Relaxed structures: LaPbO2Br

In LaPbO2Br, every Pb atom was replaced by Ge, Sr, Sn or Ba. Each began in the structure of LaPbO2Br, and the atoms and the lattice relaxed within its symmetry.

LaPbO2Br (I4mm), relaxed in PBEsol (VASP):
{"group": "I4mm", "cell": {"a": 4.074, "c": 12.82}, "sites": [["Br", "2a", 0, 0, 0.3163], ["La", "2a", 0, 0, 0.679], ["O", "4b", 0, 0.5, 0.0918], ["Pb", "2a", 0, 0, 0.9975]]}

LaPbO2Br (I4mm), relaxed in revTPSS (VASP):
{"group": "I4mm", "cell": {"a": 4.111, "c": 12.998}, "sites": [["Br", "2a", 0, 0, 0.315], ["La", "2a", 0, 0, 0.6785], ["O", "4b", 0, 0.5, 0.092], ["Pb", "2a", 0, 0, 0.9988]]}

LaGeO2Br (I4mm), unstable to distortion according to a learned potential, relaxed in PBEsol (VASP):
{"group": "I4mm", "cell": {"a": 3.921, "c": 11.962}, "sites": [["Br", "2a", 0, 0, 0.3223], ["Ge", "2a", 0, 0, 0.0066], ["La", "2a", 0, 0, 0.6861], ["O", "4b", 0, 0.5, 0.0807]]}

LaGeO2Br (I4mm), unstable to distortion according to a learned potential, relaxed in revTPSS (VASP):
{"group": "I4mm", "cell": {"a": 3.938, "c": 11.682}, "sites": [["Br", "2a", 0, 0, 0.3252], ["Ge", "2a", 0, 0, 0.0042], ["La", "2a", 0, 0, 0.6885], ["O", "4b", 0, 0.5, 0.0792]]}

LaSrO2Br (I4mm), unstable to distortion according to a learned potential, relaxed in PBEsol (VASP):
{"group": "I4mm", "cell": {"a": 4.111, "c": 13.028}, "sites": [["Br", "2a", 0, 0, 0.3343], ["La", "2a", 0, 0, 0.6669], ["O", "4b", 0, 0.5, 0.0899], ["Sr", "2a", 0, 0, 0.9952]]}

LaSrO2Br (I4mm), unstable to distortion according to a learned potential, relaxed in revTPSS (VASP):
{"group": "I4mm", "cell": {"a": 4.155, "c": 13.181}, "sites": [["Br", "2a", 0, 0, 0.3348], ["La", "2a", 0, 0, 0.6659], ["O", "4b", 0, 0.5, 0.0899], ["Sr", "2a", 0, 0, 0.9958]]}

LaSnO2Br (I4mm), relaxed in revTPSS (VASP):
{"group": "I4mm", "cell": {"a": 4.053, "c": 12.305}, "sites": [["Br", "2a", 0, 0, 0.3156], ["La", "2a", 0, 0, 0.6862], ["O", "4b", 0, 0.5, 0.0871], ["Sn", "2a", 0, 0, 0.0002]]}

LaBaO2Br (I4mm), unstable to distortion according to a learned potential, relaxed in PBEsol (VASP) (doubtful: two programs disagree under PBEsol):
{"group": "I4mm", "cell": {"a": 4.152, "c": 13.472}, "sites": [["Ba", "2a", 0, 0, 0.9892], ["Br", "2a", 0, 0, 0.3281], ["La", "2a", 0, 0, 0.6687], ["O", "4b", 0, 0.5, 0.0951]]}

LaBaO2Br (I4mm), unstable to distortion according to a learned potential, relaxed in revTPSS (VASP):
{"group": "I4mm", "cell": {"a": 4.2, "c": 13.652}, "sites": [["Ba", "2a", 0, 0, 0.9899], ["Br", "2a", 0, 0, 0.3285], ["La", "2a", 0, 0, 0.6675], ["O", "4b", 0, 0.5, 0.0952]]}

LaBaO2Br (I4mm), held on the lattice of LaPbO2Br, relaxed in r2SCAN (VASP):
{"group": "I4mm", "cell": {"a": 4.103, "c": 13.221}, "sites": [["Ba", "2a", 0, 0, 0.9854], ["Br", "2a", 0, 0, 0.328], ["La", "2a", 0, 0, 0.6724], ["O", "4b", 0, 0.5, 0.0953]]}

LaBaO2Br (I4mm), held on the lattice of LaPbO2Br, relaxed in PBEsol (VASP):
{"group": "I4mm", "cell": {"a": 4.074, "c": 12.82}, "sites": [["Ba", "2a", 0, 0, 0.9839], ["Br", "2a", 0, 0, 0.3278], ["La", "2a", 0, 0, 0.6744], ["O", "4b", 0, 0.5, 0.0952]]}

LaBaO2Br (I4mm), held on the lattice of LaPbO2Br, relaxed in revTPSS (VASP):
{"group": "I4mm", "cell": {"a": 4.111, "c": 12.99}, "sites": [["Ba", "2a", 0, 0, 0.9845], ["Br", "2a", 0, 0, 0.3277], ["La", "2a", 0, 0, 0.6736], ["O", "4b", 0, 0.5, 0.0953]]}
